Relaxed structures from a DFT study of the reaction S (adatom) + Ge (top layer) → S (top layer) + Ge (adatom) (incorporation of an adatom) on clean Si(001)-2×1, with its top layer of Ge

They can include metastable forms, forms that only their symmetry keeps from distorting, and reference structures, such as a clean host or a free molecule. Many lattices were held, and may come from another functional. Learned potentials proposed many of the starting structures, and made any amorphous part.

A slab (16 Ge, 32 H, 1 S and 96 Si atoms), relaxed in r2SCAN+rVV10 with the first 64 atoms held:
145
Lattice="15.3748 0 0 0 15.3748 0 0 0 22.5" pbc="T T F"
H 1.922 0.789 6
H 5.766 0.789 6
H 9.609 0.789 6
H 13.453 0.789 6
H 1.922 3.055 6
H 5.766 3.055 6
H 9.609 3.055 6
H 13.453 3.055 6
H 1.922 4.633 6
H 5.766 4.633 6
H 9.609 4.633 6
H 13.453 4.633 6
H 1.922 6.899 6
H 5.766 6.899 6
H 9.609 6.899 6
H 13.453 6.899 6
H 1.922 8.476 6
H 5.766 8.476 6
H 9.609 8.476 6
H 13.453 8.476 6
H 1.922 10.742 6
H 5.766 10.742 6
H 9.609 10.742 6
H 13.453 10.742 6
H 1.922 12.32 6
H 5.766 12.32 6
H 9.609 12.32 6
H 13.453 12.32 6
H 1.922 14.586 6
H 5.766 14.586 6
H 9.609 14.586 6
H 13.453 14.586 6
Si 1.922 1.922 6.968
Si 5.766 1.922 6.968
Si 9.609 1.922 6.968
Si 13.453 1.922 6.968
Si 1.922 5.766 6.968
Si 5.766 5.766 6.968
Si 9.609 5.766 6.968
Si 13.453 5.766 6.968
Si 1.922 9.609 6.968
Si 5.766 9.609 6.968
Si 9.609 9.609 6.968
Si 13.453 9.609 6.968
Si 1.922 13.453 6.968
Si 5.766 13.453 6.968
Si 9.609 13.453 6.968
Si 13.453 13.453 6.968
Si 0 1.922 8.327
Si 3.844 1.922 8.327
Si 7.687 1.922 8.327
Si 11.531 1.922 8.327
Si 0 5.766 8.327
Si 3.844 5.766 8.327
Si 7.687 5.766 8.327
Si 11.531 5.766 8.327
Si 0 9.609 8.327
Si 3.844 9.609 8.327
Si 7.687 9.609 8.327
Si 11.531 9.609 8.327
Si 0 13.453 8.327
Si 3.844 13.453 8.327
Si 7.687 13.453 8.327
Si 11.531 13.453 8.327
Si 7.674 0.002 9.68
Si 11.576 0.001 9.685
Si 15.357 -0.001 9.688
Si 3.863 3.845 9.689
Si 7.647 3.844 9.688
Si 11.547 3.841 9.681
Si 15.322 3.845 9.685
Si 3.874 7.684 9.667
Si 7.666 7.686 9.67
Si 11.587 7.688 9.668
Si 15.359 7.685 9.678
Si 3.862 11.53 9.689
Si 7.645 11.534 9.683
Si 11.549 11.534 9.679
Si 15.322 11.533 9.685
Si 3.9 15.372 9.69
Si 9.632 7.701 10.925
Si 1.946 -0.001 10.961
Si 9.623 0.004 10.961
Si 1.9 3.842 10.961
Si 9.599 3.844 10.971
Si 1.937 7.685 10.961
Si 1.898 11.531 10.962
Si 9.596 11.549 10.958
Si 13.468 0 11.127
Si 5.756 3.838 11.127
Si 13.423 3.849 11.124
Si 5.765 7.668 11.077
Si 13.474 7.685 11.103
Si 5.756 11.523 11.124
Si 13.424 11.534 11.122
Si 5.802 15.363 11.13
Si 9.619 9.616 12.243
Si 1.923 1.92 12.297
Si 9.614 1.922 12.308
Si 1.918 5.764 12.295
Si 9.619 5.794 12.26
Si 1.909 9.607 12.295
Si 1.924 13.453 12.297
Si 9.641 13.463 12.3
Si 5.775 1.914 12.524
Si 13.447 1.927 12.519
Si 5.761 5.778 12.507
Si 13.436 5.781 12.516
Si 5.732 9.566 12.477
Si 13.433 9.595 12.494
Si 5.786 13.434 12.535
Si 13.433 13.455 12.533
Si 7.811 5.737 13.714
Si 7.774 9.528 13.661
Si 11.406 9.559 13.731
Si 3.773 1.79 13.788
Si 11.457 1.805 13.809
Si 0.074 2.048 13.787
Si 7.771 2.06 13.805
Si 0.065 5.638 13.782
Si 3.767 5.893 13.787
Si 11.423 5.909 13.793
Si 3.758 9.469 13.784
Si 0.051 9.735 13.778
Si 0.07 13.326 13.785
Si 7.812 13.322 13.798
Si 3.775 13.576 13.789
Si 11.422 13.588 13.817
Ge 2.911 3.841 14.599
Ge 10.569 3.857 14.595
Ge 0.922 7.689 14.592
Ge 2.909 11.525 14.595
Ge 0.935 15.372 14.601
Ge 8.673 0.005 14.669
S 8.162 7.668 14.853
Ge 11.008 11.55 14.993
Ge 8.13 11.349 15.219
Ge 10.682 7.771 15.325
Ge 11.063 0.011 15.44
Ge 0.525 3.844 15.395
Ge 8.19 3.94 15.366
Ge 3.306 7.683 15.401
Ge 0.521 11.526 15.391
Ge 3.321 15.372 15.399
Ge 9.861 10.312 16.693

A slab (16 Ge, 32 H, 1 S and 96 Si atoms), relaxed in r2SCAN+rVV10 with the first 64 atoms held:
145
Lattice="15.3748 0 0 0 15.3748 0 0 0 22.5" pbc="T T F"
H 1.922 0.789 6
H 5.766 0.789 6
H 9.609 0.789 6
H 13.453 0.789 6
H 1.922 3.055 6
H 5.766 3.055 6
H 9.609 3.055 6
H 13.453 3.055 6
H 1.922 4.633 6
H 5.766 4.633 6
H 9.609 4.633 6
H 13.453 4.633 6
H 1.922 6.899 6
H 5.766 6.899 6
H 9.609 6.899 6
H 13.453 6.899 6
H 1.922 8.476 6
H 5.766 8.476 6
H 9.609 8.476 6
H 13.453 8.476 6
H 1.922 10.742 6
H 5.766 10.742 6
H 9.609 10.742 6
H 13.453 10.742 6
H 1.922 12.32 6
H 5.766 12.32 6
H 9.609 12.32 6
H 13.453 12.32 6
H 1.922 14.586 6
H 5.766 14.586 6
H 9.609 14.586 6
H 13.453 14.586 6
Si 1.922 1.922 6.968
Si 5.766 1.922 6.968
Si 9.609 1.922 6.968
Si 13.453 1.922 6.968
Si 1.922 5.766 6.968
Si 5.766 5.766 6.968
Si 9.609 5.766 6.968
Si 13.453 5.766 6.968
Si 1.922 9.609 6.968
Si 5.766 9.609 6.968
Si 9.609 9.609 6.968
Si 13.453 9.609 6.968
Si 1.922 13.453 6.968
Si 5.766 13.453 6.968
Si 9.609 13.453 6.968
Si 13.453 13.453 6.968
Si 0 1.922 8.327
Si 3.844 1.922 8.327
Si 7.687 1.922 8.327
Si 11.531 1.922 8.327
Si 0 5.766 8.327
Si 3.844 5.766 8.327
Si 7.687 5.766 8.327
Si 11.531 5.766 8.327
Si 0 9.609 8.327
Si 3.844 9.609 8.327
Si 7.687 9.609 8.327
Si 11.531 9.609 8.327
Si 0 13.453 8.327
Si 3.844 13.453 8.327
Si 7.687 13.453 8.327
Si 11.531 13.453 8.327
Si 11.567 0.002 9.691
Si 3.86 3.849 9.687
Si 7.649 3.845 9.686
Si 11.547 3.842 9.681
Si 15.317 3.847 9.686
Si 3.879 7.688 9.673
Si 7.664 7.688 9.666
Si 11.597 7.688 9.663
Si 15.354 7.684 9.687
Si 3.871 11.53 9.692
Si 7.65 11.532 9.69
Si 11.543 11.534 9.685
Si 15.328 11.528 9.68
Si 3.888 15.37 9.676
Si 7.676 15.373 9.682
Si 15.356 15.373 9.679
Si 9.639 7.692 10.902
Si 9.617 0.016 10.985
Si 1.896 3.845 10.959
Si 9.598 3.843 10.971
Si 1.939 7.685 10.962
Si 1.904 11.529 10.958
Si 9.594 11.544 10.983
Si 1.94 15.373 10.955
Si 13.421 3.843 11.127
Si 5.755 3.852 11.118
Si 5.773 7.695 11.091
Si 13.467 7.673 11.125
Si 5.763 11.53 11.136
Si 13.431 11.518 11.109
Si 5.784 15.356 11.099
Si 13.472 15.367 11.11
Si 9.654 5.793 12.241
Si 1.911 1.92 12.288
Si 9.627 1.939 12.325
Si 1.912 5.764 12.299
Si 1.921 9.608 12.293
Si 9.619 9.584 12.256
Si 1.926 13.452 12.29
Si 9.614 13.47 12.329
Si 5.729 1.906 12.47
Si 13.439 1.909 12.504
Si 5.753 5.794 12.505
Si 13.406 5.762 12.542
Si 5.77 9.589 12.516
Si 13.439 9.595 12.506
Si 13.458 13.437 12.496
Si 5.783 13.457 12.532
Si 7.706 2.033 13.739
Si 7.831 5.88 13.665
Si 7.82 9.63 13.724
Si 3.758 1.791 13.773
Si 11.455 1.826 13.794
Si 0.061 2.044 13.774
Si 0.053 5.631 13.787
Si 3.764 5.903 13.794
Si 11.373 5.875 13.815
Si 3.77 9.477 13.785
Si 11.429 9.467 13.772
Si 0.066 9.73 13.776
Si 0.075 13.317 13.775
Si 7.776 13.341 13.835
Si 3.773 13.584 13.781
Si 11.486 13.575 13.795
Ge 2.91 3.844 14.589
Ge 0.922 7.68 14.592
Ge 2.912 11.532 14.588
Ge 10.592 11.528 14.576
Ge 0.929 15.37 14.585
Ge 8.673 0.049 14.69
S 8.179 7.709 14.892
Ge 10.976 3.836 15.025
Ge 8.125 3.962 15.102
Ge 3.314 0.001 15.392
Ge 11.094 0.009 15.406
Ge 0.523 3.833 15.39
Ge 3.305 7.693 15.403
Ge 10.756 7.694 15.386
Ge 8.219 11.441 15.364
Ge 0.527 11.525 15.388
Ge 9.571 2.745 16.656
